Relaxed structures from a DFT study of Si on Ga's site at the threading screw (c-type) dislocation in GaN (P63mc)

They can include metastable forms and reference structures, such as a clean host or a free molecule. Learned potentials proposed many of the starting structures, and made any amorphous part.

The defect in the dipole's cell (Ga335N336Si, charge -1), relaxed in r2SCAN:
672
Lattice="17.5781 -19.2567 2.5678 20.6375 19.2567 -2.5087 0 0 10.3674" pbc="T T T"
N 15.378 13.3 -1.387
N 16.962 10.538 -1.336
N 23.312 10.562 -1.302
N 24.894 13.329 -1.293
N 20.138 10.552 -1.242
N 18.544 13.312 -1.188
N 21.72 13.323 -1.162
N 20.107 16.083 -0.954
N 23.287 16.093 -0.994
Ga 13.749 8.696 -0.915
Ga 26.521 8.728 -0.885
Ga 15.344 11.449 -0.793
Ga 15.343 5.949 -0.656
Ga 24.923 5.984 -0.67
Ga 16.94 8.702 -0.681
Ga 23.33 8.726 -0.664
Ga 24.925 11.476 -0.732
Ga 20.136 8.716 -0.595
Ga 18.537 11.456 -0.616
Ga 21.732 11.469 -0.596
Ga 16.935 14.2 -0.566
Ga 18.54 5.964 -0.506
Ga 21.732 5.978 -0.507
Ga 20.128 14.211 -0.462
Ga 23.321 14.222 -0.511
N 4.247 3.241 -0.255
Ga 16.952 3.213 -0.324
Ga 20.142 3.226 -0.273
Ga 23.322 3.244 -0.336
Ga 18.514 16.956 -0.245
Ga 21.7 16.965 -0.229
Ga 12.197 0.461 0.022
Ga 15.384 0.467 -0.006
Ga 18.567 0.471 0.009
Ga 21.736 0.485 0.02
Ga 24.875 0.518 0
N 32.815 3.215 -0.001
N 7.493 3.232 0.053
N 9.261 0.386 0.232
Ga 2.632 2.288 0.228
Ga 5.827 2.287 0.349
Ga 23.38 -2.262 0.387
Ga 34.454 2.259 0.381
N 28.232 -3.171 0.474
Ga 13.825 -2.284 0.482
N 9.052 5.954 0.498
N 31.228 5.965 0.478
Ga 26.549 -2.231 0.616
Ga 31.255 2.273 0.664
N 29.571 3.214 0.659
N 10.62 8.708 0.693
N 29.655 8.731 0.737
Ga 24.977 -5.015 0.784
N 8.946 -3.146 0.775
N 10.737 3.217 0.801
Ga 32.872 5.023 0.849
N 7.428 -5.925 0.918
Ga 12.243 -5.023 0.908
Ga 10.633 -2.244 0.937
Ga 9.05 2.384 0.865
Ga 7.394 5.032 0.868
N 28.06 5.967 0.936
N 31.344 -3.199 0.979
N 12.222 5.947 0.97
N 13.792 8.699 1.04
Ga 10.65 -7.771 1.141
Ga 26.567 -7.782 1.078
Ga 8.985 7.78 1.147
N 26.483 8.733 1.071
Ga 28.14 -5.002 1.186
N 15.387 11.445 1.16
N 24.898 11.497 1.224
N 5.81 -3.164 1.313
Ga 29.707 5.026 1.322
N 15.371 5.922 1.3
N 24.902 5.954 1.285
N 16.962 8.69 1.274
N 23.313 8.72 1.29
N 18.552 11.461 1.336
Ga 29.735 -7.797 1.448
Ga 9.062 -4.985 1.362
N 13.802 3.138 1.439
N 26.492 3.171 1.353
Ga 10.582 5.024 1.387
N 18.551 5.935 1.449
N 21.729 5.947 1.447
N 20.137 8.706 1.358
N 21.724 11.479 1.357
N 16.972 14.217 1.385
N 23.307 14.253 1.443
Ga 7.477 -7.771 1.498
N 34.505 -3.18 1.505
Ga 29.707 -2.197 1.487
Ga 12.162 7.786 1.536
Ga 28.113 7.804 1.549
N 20.136 14.235 1.491
N 16.972 3.166 1.633
N 23.33 3.183 1.621
Ga 13.754 10.534 1.648
Ga 31.316 -5.051 1.66
N 7.161 -0.371 1.661
N 28.236 0.361 1.725
N 20.152 3.18 1.683
Ga 26.522 10.566 1.717
N 18.543 16.989 1.707
N 21.71 17.001 1.725
Ga 5.876 -5.031 1.783
N 1.02 -0.41 1.849
N 4.162 -0.39 1.803
Ga 26.53 5.054 1.825
Ga 15.346 7.781 1.841
Ga 15.36 13.259 1.842
Ga 7.395 -2.253 1.887
N 32.868 -0.391 1.862
N 36.062 -0.415 1.917
Ga 28.129 2.301 1.858
Ga 13.75 5.026 1.868
Ga 24.931 7.809 1.852
Ga 16.95 10.527 1.896
Ga 23.335 10.558 1.928
Ga 24.929 13.318 1.935
N 29.519 -0.286 2.047
N 12.251 0.287 1.978
N 15.414 0.394 1.95
N 18.589 0.418 1.965
N 21.774 0.425 1.978
N 24.975 0.414 1.963
Ga 18.544 7.791 2
Ga 21.739 7.804 2.004
Ga 20.142 10.544 1.989
Ga 18.546 13.281 2.039
Ga 32.91 -2.294 2.143
Ga 12.231 2.217 2.054
Ga 16.949 5.041 2.1
Ga 23.337 5.06 2.09
Ga 21.735 13.3 2.067
N 18.609 -16.024 2.247
Ga 4.246 -2.279 2.184
N 2.619 2.352 2.184
Ga 20.144 5.051 2.166
Ga 23.321 16.057 2.233
N 15.394 -16.038 2.301
N 17.018 -2.337 2.28
N 20.211 -2.326 2.265
N 23.416 -2.322 2.347
Ga 8.805 0.344 2.308
Ga 15.381 2.287 2.319
Ga 24.938 2.317 2.292
N 34.445 2.336 2.34
N 5.804 2.381 2.298
Ga 20.127 16.04 2.276
N 13.838 -2.363 2.434
Ga 18.563 2.3 2.4
Ga 21.75 2.31 2.402
N 17 -13.292 2.5
N 20.212 -13.284 2.507
N 18.615 -5.071 2.486
N 21.814 -5.062 2.535
N 18.609 -10.549 2.604
N 17.012 -7.813 2.629
N 20.214 -7.806 2.616
N 15.42 -5.081 2.584
N 26.65 -2.337 2.596
Ga 2.6 0.462 2.586
Ga 5.717 0.475 2.581
N 31.239 2.419 2.643
N 13.792 -13.29 2.651
N 23.425 -13.287 2.687
N 15.404 -10.552 2.682
N 21.816 -10.544 2.682
N 25.012 -5.048 2.74
Ga 17.005 -0.453 2.702
Ga 20.182 -0.445 2.707
Ga 23.37 -0.431 2.736
Ga 34.48 0.44 2.687
Ga 31.358 0.544 2.684
Ga 37.654 0.453 2.663
Ga 17.014 -16.976 2.798
N 13.813 -7.816 2.795
N 23.415 -7.798 2.754
Ga 13.845 -0.461 2.755
Ga 26.575 -0.422 2.759
N 8.962 2.271 2.82
N 7.423 5.063 2.821
N 32.849 5.079 2.804
N 12.2 -10.538 2.91
N 25.017 -10.548 2.913
N 12.232 -5.091 2.86
N 10.679 -2.422 2.897
N 26.603 -7.796 3.034
Ga 18.617 -3.201 2.98
Ga 21.804 -3.188 3.018
Ga 4.202 3.214 2.972
Ga 15.415 -14.231 3.122
Ga 18.607 -14.222 3.056
Ga 21.793 -14.22 3.143
N 10.609 -7.771 3.098
N 28.2 -5.064 3.141
Ga 15.444 -3.211 3.068
Ga 10.717 -0.535 3.107
N 9.034 7.772 3.105
Ga 17.015 -11.473 3.235
Ga 20.202 -11.466 3.237
Ga 17.028 -5.962 3.204
Ga 20.209 -5.951 3.183
Ga 25.004 -3.164 3.192
Ga 32.878 3.201 3.226
Ga 15.431 -8.721 3.341
Ga 18.614 -8.713 3.255
Ga 21.798 -8.706 3.322
Ga 23.391 -5.94 3.311
N 9.009 -4.992 3.323
Ga 7.377 3.181 3.266
N 10.628 4.975 3.348
N 29.629 5.035 3.281
Ga 13.828 -11.47 3.386
Ga 23.385 -11.467 3.399
N 29.785 -7.795 3.404
Ga 13.853 -5.975 3.383
Ga 12.302 -3.24 3.364
N 29.944 -2.506 3.413
Ga 24.974 -8.71 3.536
N 7.432 -7.754 3.455
N 12.205 7.756 3.494
N 28.066 7.797 3.505
Ga 12.239 -8.706 3.57
Ga 26.554 -5.951 3.605
N 31.413 -5.083 3.606
N 13.789 10.532 3.604
Ga 10.65 -11.468 3.683
Ga 10.655 -5.934 3.726
N 5.843 -4.98 3.741
Ga 28.194 -3.231 3.689
Ga 8.98 5.928 3.723
Ga 31.288 5.945 3.704
N 26.486 10.565 3.672
N 7.427 -2.172 3.846
N 27.959 2.234 3.817
N 13.796 4.988 3.826
N 26.463 5.035 3.78
N 15.376 7.767 3.797
N 24.896 7.8 3.806
N 16.959 10.542 3.85
N 15.357 13.315 3.809
Ga 9.063 -8.695 3.902
Ga 28.148 -8.713 3.869
Ga 29.627 3.213 3.895
Ga 10.574 8.702 3.921
N 20.137 10.552 3.942
N 23.312 10.561 3.882
N 24.894 13.329 3.891
Ga 29.747 -5.966 4.026
Ga 9.079 -3.166 3.979
N 12.244 2.177 3.999
Ga 10.567 3.139 3.995
N 23.305 5.039 4.043
N 18.55 7.783 3.953
N 21.724 7.795 3.957
Ga 29.702 8.719 3.965
N 18.543 13.31 3.993
N 21.72 13.323 4.022
Ga 7.477 -5.931 4.146
N 32.983 -2.285 4.086
N 4.252 -2.232 4.14
Ga 29.724 -0.727 4.098
N 16.966 5.013 4.054
N 20.138 5.029 4.12
N 24.872 2.281 4.243
Ga 12.153 5.932 4.197
Ga 28.105 5.974 4.166
N 20.111 16.082 4.233
N 23.288 16.093 4.19
N 15.384 2.247 4.273
Ga 13.748 8.698 4.268
Ga 26.521 8.729 4.299
Ga 31.383 -3.308 4.375
N 18.559 2.265 4.354
N 21.727 2.275 4.355
Ga 15.339 11.455 4.385
Ga 5.894 -3.176 4.538
N 2.643 0.502 4.538
N 5.848 0.536 4.514
Ga 15.343 5.949 4.527
Ga 24.924 5.983 4.514
Ga 16.938 8.705 4.503
Ga 23.33 8.725 4.52
Ga 24.925 11.476 4.452
N 31.299 0.376 4.632
N 34.49 0.475 4.639
N 37.67 0.489 4.616
Ga 26.508 3.246 4.581
Ga 20.135 8.716 4.589
Ga 18.536 11.457 4.567
Ga 21.732 11.468 4.587
Ga 16.938 14.204 4.607
Ga 34.525 -3.237 4.739
N 13.778 -0.51 4.711
N 16.979 -0.491 4.657
N 20.161 -0.482 4.661
N 23.318 -0.478 4.689
N 26.405 -0.479 4.72
Ga 13.743 3.199 4.661
Ga 18.54 5.964 4.678
Ga 21.733 5.977 4.677
Ga 20.128 14.211 4.721
Ga 23.321 14.222 4.672
N 17.006 -16.919 4.754
Ga 23.323 3.243 4.848
N 18.604 -3.226 4.935
Ga 7.506 -0.404 4.9
Ga 28.021 0.495 4.941
N 4.249 3.243 4.929
Ga 16.953 3.213 4.86
Ga 20.142 3.225 4.911
Ga 18.514 16.956 4.933
N 18.605 -14.174 5.011
N 15.396 -3.233 5.024
N 21.812 -3.221 4.975
Ga 4.257 -0.449 5.036
Ga 21.702 16.965 4.955
N 15.405 -14.183 5.077
N 21.803 -14.165 5.097
N 20.217 -5.963 5.137
Ga 1.056 -0.461 5.078
Ga 32.891 -0.509 5.074
Ga 36.085 -0.476 5.141
N 10.464 -0.406 5.088
N 17.008 -11.443 5.189
N 20.211 -11.436 5.191
N 18.613 -8.703 5.209
N 17.009 -5.967 5.158
N 25.028 -3.214 5.155
Ga 12.198 0.461 5.206
Ga 15.385 0.467 5.178
Ga 18.568 0.471 5.192
Ga 21.739 0.484 5.204
Ga 24.882 0.517 5.184
N 7.495 3.233 5.237
N 32.817 3.215 5.184
N 13.806 -11.442 5.341
N 15.407 -8.705 5.295
N 21.819 -8.702 5.276
N 13.798 -5.963 5.34
N 23.425 -5.96 5.268
N 12.168 -3.206 5.327
N 23.414 -11.446 5.354
N 9.263 0.387 5.416
Ga 2.633 2.289 5.412
Ga 15.417 -16.062 5.528
Ga 18.602 -16.05 5.475
N 12.2 -8.701 5.526
N 25.02 -8.712 5.493
Ga 17.009 -2.284 5.509
Ga 20.198 -2.278 5.493
Ga 5.828 2.288 5.533
N 10.607 -11.463 5.64
N 26.626 -5.952 5.565
Ga 23.387 -2.261 5.572
Ga 34.46 2.262 5.565
Ga 17.011 -13.303 5.729
Ga 20.195 -13.295 5.736
N 10.591 -5.935 5.685
Ga 18.613 -5.034 5.716
N 28.264 -3.167 5.656
Ga 13.826 -2.284 5.666
N 9.054 5.958 5.682
N 31.228 5.965 5.662
Ga 18.608 -10.544 5.834
N 28.202 -8.721 5.827
Ga 20.206 -7.786 5.846
Ga 15.427 -5.039 5.815
Ga 21.8 -5.027 5.764
Ga 26.573 -2.233 5.799
Ga 31.258 2.258 5.837
N 29.575 3.209 5.842
Ga 13.832 -13.301 5.879
Ga 23.378 -13.3 5.914
Ga 15.424 -10.547 5.912
Ga 21.795 -10.541 5.911
N 9.019 -8.699 5.858
Ga 17.02 -7.791 5.86
N 10.626 8.719 5.878
N 29.655 8.731 5.921
Ga 13.833 -7.791 6.025
Ga 23.392 -7.783 5.983
N 29.799 -5.945 5.993
Ga 24.982 -5.013 5.968
N 8.946 -3.146 5.958
Ga 9.051 2.386 6.049
N 10.738 3.219 5.985
Ga 32.872 5.021 6.033
Ga 24.98 -10.551 6.142
Ga 12.238 -10.545 6.137
N 7.428 -5.925 6.102
Ga 12.243 -5.023 6.091
Ga 10.633 -2.244 6.121
Ga 7.396 5.035 6.051
N 28.061 5.965 6.12
N 12.223 5.951 6.154
N 13.793 8.708 6.224
Ga 10.65 -7.77 6.325
Ga 26.569 -7.78 6.263
N 31.355 -3.163 6.31
Ga 8.989 7.786 6.33
N 26.484 8.732 6.254
N 15.378 11.473 6.34
Ga 28.151 -4.995 6.361
N 24.897 11.497 6.407
Ga 9.062 -4.985 6.546
N 5.81 -3.164 6.497
N 26.5 3.163 6.539
Ga 29.709 5.022 6.505
N 15.371 5.925 6.484
N 24.905 5.951 6.469
N 16.958 8.699 6.457
N 20.137 8.706 6.542
N 23.313 8.72 6.474
N 18.551 11.464 6.52
N 21.724 11.48 6.541
Ga 29.741 -7.785 6.627
N 13.802 3.139 6.622
Ga 10.583 5.027 6.571
N 18.55 5.937 6.633
N 21.73 5.947 6.631
N 16.984 14.219 6.56
N 23.306 14.253 6.627
Ga 7.477 -7.771 6.682
N 34.511 -3.177 6.698
Ga 29.73 -2.201 6.711
Ga 12.164 7.79 6.72
Ga 28.114 7.803 6.732
N 20.136 14.236 6.675
N 7.162 -0.371 6.845
N 16.973 3.167 6.817
N 23.332 3.181 6.805
Ga 13.756 10.542 6.836
Ga 31.316 -5.013 6.87
N 28.247 0.332 6.928
N 20.153 3.18 6.867
Ga 26.522 10.566 6.901
N 18.515 16.988 6.889
N 21.7 17 6.91
Ga 5.876 -5.031 6.967
N 1.022 -0.41 7.033
N 4.163 -0.39 6.986
Ga 28.138 2.285 7.041
Ga 26.533 5.049 7.007
Ga 15.345 7.784 7.025
Ga 24.932 7.807 7.035
Ga 15.382 13.276 7.039
Ga 7.395 -2.253 7.071
N 32.882 -0.406 7.055
N 36.069 -0.415 7.099
N 15.414 0.395 7.134
N 18.59 0.418 7.148
N 24.979 0.409 7.147
Ga 13.751 5.028 7.052
Ga 16.945 10.536 7.078
Ga 23.334 10.558 7.111
Ga 24.928 13.318 7.119
N 12.251 0.287 7.162
N 21.776 0.424 7.161
Ga 12.231 2.218 7.238
Ga 18.542 7.794 7.183
Ga 21.738 7.803 7.188
Ga 20.141 10.544 7.173
Ga 18.55 13.281 7.226
Ga 32.885 -2.315 7.301
N 29.518 -0.338 7.287
Ga 16.949 5.042 7.283
Ga 20.144 5.052 7.35
Ga 23.338 5.058 7.273
Ga 21.735 13.301 7.251
N 18.611 -16.023 7.431
Ga 4.247 -2.279 7.369
N 20.214 -2.326 7.449
N 2.62 2.352 7.368
Ga 23.315 16.058 7.417
N 15.399 -16.032 7.485
N 17.02 -2.337 7.464
N 23.426 -2.323 7.531
Ga 8.806 0.345 7.491
Ga 15.381 2.288 7.503
Ga 24.941 2.313 7.475
N 34.447 2.333 7.526
N 5.804 2.381 7.482
Ga 20.114 16.041 7.458
N 13.838 -2.363 7.618
Ga 18.563 2.3 7.584
Ga 21.751 2.309 7.585
N 17.002 -13.29 7.683
N 20.213 -13.283 7.691
N 18.617 -5.071 7.669
N 21.817 -5.062 7.719
N 13.792 -13.29 7.836
N 18.61 -10.548 7.788
N 17.013 -7.813 7.813
N 20.216 -7.806 7.8
N 15.421 -5.081 7.768
N 26.683 -2.345 7.787
Ga 2.601 0.462 7.769
Ga 5.717 0.475 7.765
Ga 37.656 0.452 7.845
N 31.238 2.403 7.817
N 23.427 -13.285 7.871
N 15.405 -10.552 7.866
N 21.818 -10.543 7.866
N 23.419 -7.797 7.938
N 25.02 -5.047 7.924
Ga 13.846 -0.461 7.938
Ga 17.006 -0.453 7.886
Ga 20.183 -0.445 7.89
Ga 23.372 -0.431 7.921
Ga 26.577 -0.428 7.942
Ga 34.483 0.435 7.86
Ga 31.366 0.526 7.86
Ga 17.016 -16.974 7.982
N 13.813 -7.816 7.978
N 12.233 -5.091 8.044
N 8.962 2.271 8.004
N 7.423 5.063 8.005
N 32.847 5.074 7.988
N 12.2 -10.538 8.094
N 25.02 -10.544 8.098
N 10.679 -2.422 8.08
Ga 18.608 -14.221 8.24
N 26.611 -7.788 8.219
Ga 18.619 -3.201 8.164
Ga 21.809 -3.188 8.201
Ga 4.203 3.213 8.155
Ga 15.417 -14.228 8.306
Ga 21.795 -14.219 8.327
N 10.609 -7.771 8.282
N 28.221 -5.047 8.324
Ga 15.445 -3.211 8.252
Ga 10.717 -0.535 8.29
N 9.033 7.771 8.288
Ga 17.016 -11.472 8.419
Ga 20.203 -11.465 8.421
Ga 18.615 -8.712 8.439
Ga 17.029 -5.961 8.388
Ga 20.211 -5.951 8.366
Ga 25.017 -3.165 8.376
Ga 7.377 3.18 8.45
Ga 32.873 3.193 8.405
Ga 15.431 -8.72 8.525
Ga 21.8 -8.705 8.505
Ga 23.395 -5.939 8.495
N 9.009 -4.992 8.506
Ga 12.302 -3.24 8.548
N 10.628 4.976 8.532
N 29.629 5.032 8.465
Ga 13.828 -11.47 8.57
Ga 23.387 -11.465 8.583
N 7.432 -7.754 8.639
N 29.803 -7.764 8.587
Ga 13.853 -5.974 8.567
Ga 24.98 -8.706 8.72
N 12.205 7.756 8.678
N 28.066 7.797 8.689
Ga 12.239 -8.706 8.754
Ga 26.564 -5.942 8.787
N 30.064 -2.523 8.755
N 13.79 10.531 8.79
Ga 10.65 -11.468 8.866
Ga 10.655 -5.934 8.91
N 5.843 -4.98 8.925
N 31.428 -4.931 8.89
Ga 28.223 -3.227 8.899
Ga 8.98 5.927 8.906
Ga 31.287 5.942 8.887
N 26.486 10.565 8.856
N 7.425 -2.172 9.03
N 27.956 2.232 8.999
N 13.797 4.988 9.01
N 26.463 5.035 8.963
N 15.377 7.766 8.98
N 24.896 7.8 8.99
Ga 9.063 -8.696 9.086
Ga 28.159 -8.7 9.051
Ga 29.626 3.21 9.079
N 18.551 7.782 9.136
N 21.724 7.795 9.141
Ga 10.572 8.699 9.104
Ga 29.702 8.719 9.148
Ga 29.749 -5.943 9.226
Ga 9.078 -3.166 9.163
N 12.244 2.177 9.182
Ga 10.567 3.139 9.179
N 16.967 5.013 9.238
N 23.305 5.039 9.226
Ga 7.477 -5.93 9.329
N 32.869 -2.382 9.271
N 4.248 -2.233 9.325
N 20.139 5.028 9.303
Ga 28.105 5.973 9.349
Ga 29.75 -0.71 9.357
N 24.87 2.28 9.425
Ga 12.154 5.931 9.381
N 15.384 2.247 9.456
N 18.559 2.265 9.538
N 21.726 2.275 9.538
Si 31.401 -3.282 9.574
Ga 5.892 -3.176 9.722
N 2.64 0.5 9.722
N 5.846 0.535 9.698
N 16.978 -0.491 9.841
N 20.159 -0.482 9.844
N 31.306 0.396 9.811
N 34.479 0.456 9.815
N 37.664 0.486 9.8
Ga 13.743 3.199 9.845
Ga 26.505 3.248 9.764
N 17.008 -16.919 9.939
Ga 34.51 -3.251 9.921
N 13.778 -0.509 9.894
N 23.313 -0.478 9.873
N 26.394 -0.483 9.898
N 18.602 -3.227 10.119
Ga 7.505 -0.405 10.084
Ga 28 0.505 10.119
N 18.606 -14.174 10.194
N 15.395 -3.233 10.208
N 21.807 -3.222 10.157
Ga 4.255 -0.449 10.22
N 15.405 -14.184 10.262
N 21.803 -14.165 10.28
N 17.008 -5.967 10.342
N 20.215 -5.963 10.321
N 25.015 -3.217 10.334
Ga 1.053 -0.462 10.262
Ga 32.876 -0.493 10.273
Ga 36.08 -0.479 10.328
N 10.464 -0.406 10.271
N 17.007 -11.443 10.372
N 20.211 -11.437 10.374
N 18.612 -8.703 10.392
N 13.805 -11.444 10.525
N 23.413 -11.446 10.537
N 15.406 -8.705 10.479
N 21.818 -8.702 10.459
N 13.797 -5.963 10.524
N 23.422 -5.961 10.451
N 12.168 -3.206 10.511
Ga 15.417 -16.063 10.711
Ga 18.603 -16.05 10.659
N 12.2 -8.702 10.71
N 25.019 -8.713 10.676
N 26.621 -5.954 10.745
Ga 17.008 -2.284 10.693
Ga 20.195 -2.278 10.676
N 10.607 -11.465 10.824
Ga 17.011 -13.304 10.912
Ga 20.195 -13.295 10.92
N 10.591 -5.935 10.869
Ga 18.612 -5.035 10.899
Ga 21.798 -5.027 10.948
Ga 18.608 -10.545 11.018
N 9.019 -8.699 11.042
N 28.2 -8.724 11.007
Ga 17.019 -7.792 11.044
Ga 20.205 -7.787 11.03
Ga 15.427 -5.039 10.998
Ga 13.83 -13.304 11.062
Ga 23.378 -13.301 11.097
Ga 15.423 -10.548 11.096
Ga 21.794 -10.542 11.094
Ga 13.833 -7.792 11.209
Ga 23.391 -7.784 11.167
N 29.785 -5.959 11.17
Ga 24.979 -10.552 11.325
Ga 12.237 -10.546 11.321
